Relaxed structures from a DFT study of the reaction Si2H6(g) + H* → SiH3* + SiH4(g) (exchange with a surface group; the molecule's Si atom gives one of its own H atoms to the leaving group, and takes the surface's) at a surface Ge atom on H-covered Ge(110)

They can include metastable forms and reference structures, such as a clean host or a free molecule. Learned potentials proposed many of the starting structures, and made any amorphous part.

A slab (Ge60H30Si2), relaxed in r2SCAN+rVV10 with the first 24 atoms held:
92
Lattice="12.0007 0 0 0 11.3144 0 0 0 30" pbc="T T F"
H 0 0.889 6
H 4 0.889 6
H 8.001 0.889 6
H 2 3.354 6
H 6 3.354 6
H 10.001 3.354 6
H 0 6.546 6
H 4 6.546 6
H 8.001 6.546 6
H 2 9.011 6
H 6 9.011 6
H 10.001 9.011 6
Ge 0 0 7.257
Ge 4 0 7.257
Ge 8.001 0 7.257
Ge 2 4.243 7.257
Ge 6 4.243 7.257
Ge 10.001 4.243 7.257
Ge 0 5.657 7.257
Ge 4 5.657 7.257
Ge 8.001 5.657 7.257
Ge 2 9.9 7.257
Ge 6 9.9 7.257
Ge 10.001 9.9 7.257
Ge 0 1.415 9.236
Ge 4 1.415 9.237
Ge 8.001 1.415 9.236
Ge 2 2.827 9.237
Ge 6 2.826 9.235
Ge 10 2.827 9.236
Ge 0 7.072 9.237
Ge 4 7.074 9.233
Ge 8 7.073 9.236
Ge 2 8.485 9.236
Ge 6 8.486 9.237
Ge 10.001 8.485 9.237
Ge 0 0.002 11.229
Ge 4 0.003 11.231
Ge 8.001 0.001 11.229
Ge 2 4.24 11.23
Ge 6 4.241 11.226
Ge 10 4.241 11.228
Ge 0 5.656 11.228
Ge 4 5.656 11.22
Ge 8 5.657 11.227
Ge 2 9.9 11.227
Ge 6 9.901 11.229
Ge 10.001 9.9 11.229
Ge 0 1.417 13.223
Ge 4.001 1.413 13.229
Ge 8 1.413 13.223
Ge 2.002 2.831 13.229
Ge 6.001 2.829 13.221
Ge 10 2.829 13.223
Ge 0 7.071 13.22
Ge 4.001 7.073 13.208
Ge 8.001 7.071 13.22
Ge 2 8.485 13.218
Ge 6.001 8.485 13.22
Ge 10 8.485 13.221
Ge 1.999 4.264 15.203
Ge 6.005 4.258 15.195
Ge 10.002 4.259 15.194
Ge 4.004 5.64 15.176
Ge 8.003 5.645 15.195
Ge 11.999 5.648 15.196
Ge 1.997 9.911 15.192
Ge 6 9.908 15.197
Ge 10.001 9.914 15.194
Ge 0 11.298 15.192
Ge 3.999 11.292 15.201
Ge 7.998 11.295 15.194
H 0.003 0.878 16.446
H 7.998 0.877 16.448
H 6.001 3.354 16.441
H 10.003 3.363 16.448
H 8.005 6.545 16.445
H 11.993 6.548 16.446
H 4.01 6.571 16.408
H 1.985 9.007 16.439
H 6.004 9.005 16.447
H 10.003 9.018 16.447
H 3.999 0.873 16.455
H 2.005 3.37 16.457
H 5.974 5.811 18.301
H 2.022 7.012 18.312
H 4.078 4.328 18.372
H 3.906 8.511 18.424
Si 4.724 5.489 19.038
Si 3.267 7.329 19.058
H 5.088 5.089 20.422
H 2.897 7.69 20.451

A slab (Ge60H30Si2), relaxed in r2SCAN+rVV10 with the first 24 atoms held:
92
Lattice="12.0007 0 0 0 11.3144 0 0 0 30" pbc="T T F"
H 0 0.889 6
H 4 0.889 6
H 8.001 0.889 6
H 2 3.354 6
H 6 3.354 6
H 10.001 3.354 6
H 0 6.546 6
H 4 6.546 6
H 8.001 6.546 6
H 2 9.011 6
H 6 9.011 6
H 10.001 9.011 6
Ge 0 0 7.257
Ge 4 0 7.257
Ge 8.001 0 7.257
Ge 2 4.243 7.257
Ge 6 4.243 7.257
Ge 10.001 4.243 7.257
Ge 0 5.657 7.257
Ge 4 5.657 7.257
Ge 8.001 5.657 7.257
Ge 2 9.9 7.257
Ge 6 9.9 7.257
Ge 10.001 9.9 7.257
Ge 0 1.415 9.238
Ge 4 1.415 9.236
Ge 8 1.416 9.236
Ge 2 2.827 9.236
Ge 6 2.827 9.235
Ge 10 2.827 9.237
Ge 0 7.073 9.236
Ge 3.999 7.072 9.237
Ge 8 7.072 9.237
Ge 2 8.485 9.236
Ge 6 8.485 9.237
Ge 10 8.484 9.234
Ge 0 0.001 11.231
Ge 4 0.001 11.228
Ge 8 0.002 11.228
Ge 1.998 4.239 11.23
Ge 5.999 4.242 11.227
Ge 10.001 4.24 11.231
Ge 0 5.657 11.226
Ge 3.998 5.656 11.228
Ge 8 5.655 11.228
Ge 2 9.901 11.227
Ge 6 9.9 11.228
Ge 10 9.901 11.222
Ge 4 1.415 13.222
Ge 7.999 1.418 13.221
Ge 11.999 1.405 13.234
Ge 1.997 2.824 13.224
Ge 5.999 2.831 13.221
Ge 10.003 2.828 13.228
Ge -0.001 7.073 13.217
Ge 4 7.071 13.22
Ge 7.999 7.071 13.219
Ge 2 8.485 13.217
Ge 6 8.485 13.221
Ge 9.998 8.485 13.211
Ge 2.001 4.258 15.192
Ge 6.002 4.262 15.193
Ge 10.004 4.264 15.198
Ge 0.004 5.647 15.191
Ge 4 5.643 15.194
Ge 8.002 5.646 15.195
Ge 2.004 9.906 15.194
Ge 5.998 9.915 15.193
Ge 9.988 9.908 15.183
Ge 3.998 11.298 15.192
Ge 7.996 11.301 15.189
Ge 11.997 11.281 15.208
H 3.997 0.878 16.446
H 8.003 0.878 16.446
H 1.997 3.365 16.448
H 6.001 3.364 16.446
H 3.997 6.54 16.447
H 8.001 6.545 16.447
H 0.014 6.55 16.439
H 2.026 8.997 16.437
H 6.001 9.021 16.448
H 9.954 8.991 16.419
H 11.993 0.862 16.462
H 10.006 3.369 16.453
H 0.045 9.316 18.127
H 10.595 7.416 18.471
Si 11.147 8.643 19.101
H 10.022 9.56 19.417
H 1.522 7.259 20.673
Si 0.343 8.089 21.03
H 0.82 9.318 21.714
H 11.491 7.322 21.972

A slab (Ge60H30Si2), relaxed in r2SCAN+rVV10 with the first 24 atoms held:
92
Lattice="12.0007 0 0 0 11.3144 0 0 0 30" pbc="T T F"
H 0 0.889 6
H 4 0.889 6
H 8.001 0.889 6
H 2 3.354 6
H 6 3.354 6
H 10.001 3.354 6
H 0 6.546 6
H 4 6.546 6
H 8.001 6.546 6
H 2 9.011 6
H 6 9.011 6
H 10.001 9.011 6
Ge 0 0 7.257
Ge 4 0 7.257
Ge 8.001 0 7.257
Ge 2 4.243 7.257
Ge 6 4.243 7.257
Ge 10.001 4.243 7.257
Ge 0 5.657 7.257
Ge 4 5.657 7.257
Ge 8.001 5.657 7.257
Ge 2 9.9 7.257
Ge 6 9.9 7.257
Ge 10.001 9.9 7.257
Ge 4 1.416 9.237
Ge 8 1.415 9.237
Ge 11.999 1.415 9.236
Ge 1.999 2.827 9.236
Ge 6 2.827 9.236
Ge 10 2.828 9.237
Ge -0.001 7.073 9.237
Ge 3.999 7.074 9.231
Ge 8 7.073 9.237
Ge 1.999 8.486 9.237
Ge 6 8.486 9.237
Ge 10 8.486 9.237
Ge 3.999 0.002 11.23
Ge 8 0.003 11.23
Ge 11.999 0.003 11.229
Ge 1.998 4.241 11.228
Ge 6 4.241 11.229
Ge 9.999 4.241 11.23
Ge 3.999 5.655 11.216
Ge 7.999 5.657 11.229
Ge 11.999 5.657 11.229
Ge 1.998 9.902 11.228
Ge 6 9.901 11.229
Ge 9.999 9.9 11.23
Ge 0 1.415 13.225
Ge 3.999 1.415 13.225
Ge 7.998 1.415 13.226
Ge 2 2.831 13.225
Ge 5.998 2.832 13.227
Ge 9.999 2.829 13.226
Ge 3.999 7.072 13.2
Ge 7.998 7.071 13.223
Ge 11.999 7.071 13.223
Ge 1.999 8.485 13.219
Ge 5.998 8.485 13.219
Ge 9.999 8.485 13.223
Ge 2.001 4.263 15.197
Ge 5.994 4.266 15.199
Ge 9.999 4.26 15.198
Ge 7.999 5.645 15.198
Ge 11.999 5.644 15.198
Ge 3.997 5.652 15.172
Ge 2 9.909 15.195
Ge 5.996 9.91 15.195
Ge 10 9.914 15.195
Ge 0.001 11.296 15.195
Ge 3.998 11.296 15.195
Ge 7.997 11.295 15.195
H 0.002 0.878 16.449
H 3.999 0.877 16.449
H 7.995 0.876 16.449
H 3.993 6.59 16.393
H 2.001 9.01 16.446
H 5.995 9.011 16.448
H 10 9.017 16.448
H 2.011 3.368 16.45
H 5.983 3.373 16.454
H 9.999 3.363 16.451
H -0.001 6.542 16.451
H 8 6.543 16.45
H 3.065 5.196 18.634
H 5.418 5.731 18.644
H 3.779 7.494 18.824
Si 4.095 6.096 19.215
Si 4.126 5.903 21.544
H 4.452 4.511 21.947
H 2.799 6.259 22.107
H 5.146 6.814 22.122

A slab (Ge60H26Si), relaxed in r2SCAN+rVV10 with the first 24 atoms held:
87
Lattice="12.0007 0 0 0 11.3144 0 0 0 30" pbc="T T F"
H 0 0.889 6
H 4 0.889 6
H 8.001 0.889 6
H 2 3.354 6
H 6 3.354 6
H 10.001 3.354 6
H 0 6.546 6
H 4 6.546 6
H 8.001 6.546 6
H 2 9.011 6
H 6 9.011 6
H 10.001 9.011 6
Ge 0 0 7.257
Ge 4 0 7.257
Ge 8.001 0 7.257
Ge 2 4.243 7.257
Ge 6 4.243 7.257
Ge 10.001 4.243 7.257
Ge 0 5.657 7.257
Ge 4 5.657 7.257
Ge 8.001 5.657 7.257
Ge 2 9.9 7.257
Ge 6 9.9 7.257
Ge 10.001 9.9 7.257
Ge 0.001 1.416 9.235
Ge 4 1.415 9.238
Ge 8 1.416 9.235
Ge 2.001 2.829 9.236
Ge 5.998 2.828 9.236
Ge 10.001 2.828 9.235
Ge 0.002 7.072 9.236
Ge 4 7.071 9.243
Ge 7.999 7.074 9.234
Ge 2 8.483 9.235
Ge 5.999 8.484 9.235
Ge 10.001 8.482 9.234
Ge 0 -0.001 11.224
Ge 2.003 4.243 11.229
Ge 5.997 4.242 11.228
Ge 9.998 4.25 11.221
Ge 0.001 5.659 11.228
Ge 4 5.663 11.246
Ge 7.997 5.66 11.225
Ge 2.001 9.896 11.226
Ge 6.001 9.899 11.225
Ge 10.003 9.896 11.225
Ge 3.999 11.311 11.228
Ge 8.003 11.311 11.222
Ge 3.998 1.402 13.227
Ge 8.007 1.414 13.209
Ge 11.994 1.428 13.205
Ge 2.003 2.825 13.217
Ge 6.001 2.812 13.209
Ge 9.998 2.839 13.21
Ge 0 7.07 13.224
Ge 8.002 7.07 13.22
Ge 1.996 8.488 13.226
Ge 6.006 8.489 13.222
Ge 10.001 8.485 13.221
Ge 4.003 7.082 13.251
Ge 11.984 0.011 15.176
Ge 5.997 4.244 15.172
Ge 2.014 4.257 15.186
Ge 10.003 4.258 15.19
Ge 0.008 5.637 15.193
Ge 7.996 5.634 15.188
Ge 4.011 5.656 15.237
Ge 1.969 9.933 15.186
Ge 6.011 9.921 15.191
Ge 9.999 9.923 15.188
Ge 3.994 11.285 15.207
Ge 8.003 11.31 15.185
H 8.005 0.894 16.437
H 11.985 0.904 16.431
H 2.014 3.368 16.445
H 6.002 3.359 16.435
H 10.002 3.355 16.439
H 0.011 6.533 16.447
H 7.992 6.531 16.441
H 1.899 9.045 16.439
H 6.055 9.02 16.44
H 10.008 9.035 16.447
H 3.998 0.873 16.456
Si 4.134 6.691 17.389
H 3.767 8.126 17.405
H 5.524 6.55 17.897
H 3.217 5.95 18.295
